Relaxed surfaces of PmAgSb2 (P4/nmm)

Miller indices refer to the conventional cell with roughly a = 4.3 Å, c = 10.7 Å. A slab's termination, or an adsorbate's site, needn't be the most stable one. Unless it was free, the lattice is the bulk crystal's, which may come from another functional.

A (112) slab with O added as an adsorbate (8 Ag, 1 O, 8 Pm and 16 Sb atoms), relaxed in r2SCAN with the first 16 atoms held:
33
Lattice="6.1384 0 0 0 12.4476 0 0 0 24.2981" pbc="T T F"
Sb 0 11.754 6.339
Sb 1.492 3.162 6.866
Sb 4.646 3.162 6.866
Pm 3.069 0.158 7.046
Sb 0 6.978 6.967
Pm 3.069 6.068 7.096
Ag 1.44 9.42 7.064
Ag 4.698 9.42 7.064
Sb 3.069 10.276 9.178
Sb 1.562 1.743 9.494
Sb 4.577 1.743 9.494
Pm 0 4.66 9.473
Ag 1.475 7.807 9.485
Ag 4.663 7.807 9.485
Pm 0 11.237 9.604
Sb 3.069 5.49 10.067
Sb 0.05 8.767 11.713
Sb 4.582 0.226 12.204
Pm 3.028 3.088 12.169
Sb 1.455 0.115 12.324
Ag 1.607 6.488 12.351
Ag 4.513 6.522 12.35
Sb 6.081 4.027 12.59
Pm 3.176 9.713 12.567
O 4.546 9.99 14.426
Pm 6.044 1.718 14.694
Ag 1.523 4.764 14.737
Ag 4.462 4.795 14.738
Pm 5.949 8.318 14.723
Sb 2.94 7.114 14.935
Sb 1.377 11.222 14.993
Sb 3.027 2.439 15.474
Sb 4.067 11.649 15.59

A (112) slab (8 Ag, 8 Pm and 16 Sb atoms), relaxed in r2SCAN with the first 16 atoms held:
32
Lattice="6.1384 0 0 0 12.4476 0 0 0 24.2981" pbc="T T F"
Sb 0 11.754 6.339
Sb 1.492 3.162 6.866
Sb 4.646 3.162 6.866
Pm 3.069 0.158 7.046
Sb 0 6.978 6.967
Pm 3.069 6.068 7.096
Ag 1.44 9.42 7.064
Ag 4.698 9.42 7.064
Sb 3.069 10.276 9.178
Sb 1.562 1.743 9.494
Sb 4.577 1.743 9.494
Pm 0 4.66 9.473
Ag 1.475 7.807 9.485
Ag 4.663 7.807 9.485
Pm 0 11.237 9.604
Sb 3.069 5.49 10.067
Sb 0 8.805 11.735
Pm 3.069 3.042 12.188
Sb 1.487 0.096 12.306
Sb 4.65 0.099 12.303
Ag 1.59 6.487 12.317
Ag 4.55 6.486 12.314
Pm 3.07 9.636 12.332
Sb 0 4.008 12.624
Ag 1.632 4.859 14.73
Ag 4.51 4.861 14.73
Pm 0.001 8.238 14.713
Pm 0.001 1.667 14.755
Sb 3.071 7.3 14.834
Sb 1.615 11.107 14.959
Sb 4.529 11.111 14.96
Sb 3.07 2.516 15.446

A (112) slab with O2H added as an adsorbate (8 Ag, 1 H, 2 O, 8 Pm and 16 Sb atoms), relaxed in r2SCAN with the first 16 atoms held:
35
Lattice="6.1384 0 0 0 12.4476 0 0 0 24.2981" pbc="T T F"
Sb 0 11.754 6.339
Sb 1.492 3.162 6.866
Sb 4.646 3.162 6.866
Pm 3.069 0.158 7.046
Sb 0 6.978 6.967
Pm 3.069 6.068 7.096
Ag 1.44 9.42 7.064
Ag 4.698 9.42 7.064
Sb 3.069 10.276 9.178
Sb 1.562 1.743 9.494
Sb 4.577 1.743 9.494
Pm 0 4.66 9.473
Ag 1.475 7.807 9.485
Ag 4.663 7.807 9.485
Pm 0 11.237 9.604
Sb 3.069 5.49 10.067
Sb 0.011 8.823 11.736
Pm 3.052 3.064 12.222
Sb 1.464 0.109 12.313
Sb 4.669 0.113 12.311
Ag 1.547 6.464 12.307
Ag 4.619 6.464 12.278
Pm 3.078 9.644 12.32
Sb 0.002 4.01 12.63
Sb 3.118 7.291 14.583
Ag 4.43 4.801 14.73
Pm 6.125 1.673 14.774
Ag 1.584 4.858 14.821
Pm 0.027 8.139 14.902
Sb 1.634 11.172 14.961
Sb 4.513 11.169 14.956
Sb 3.043 2.462 15.461
O 0.075 6.32 16.247
O 0.646 7.368 17.132
H 1.584 7.112 17.167
